Relaxed crystal structures

EuZn (Pm-3m), relaxed in PBE:
{"group": "Pm-3m", "cell": {"a": 3.736}, "sites": [["Eu", "1a", 0, 0, 0], ["Zn", "1b", 0.5, 0.5, 0.5]]}

SrAu (Cmcm), no spin, relaxed in PBE:
{"group": "Cmcm", "cell": {"a": 4.327, "b": 11.688, "c": 4.774}, "sites": [["Sr", "4c", 0, 0.1382, 0.25], ["Au", "4c", 0, 0.4223, 0.25]]}

EuAu (Pm-3m), relaxed in PBE:
{"group": "Pm-3m", "cell": {"a": 3.74}, "sites": [["Eu", "1a", 0, 0, 0], ["Au", "1b", 0.5, 0.5, 0.5]]}
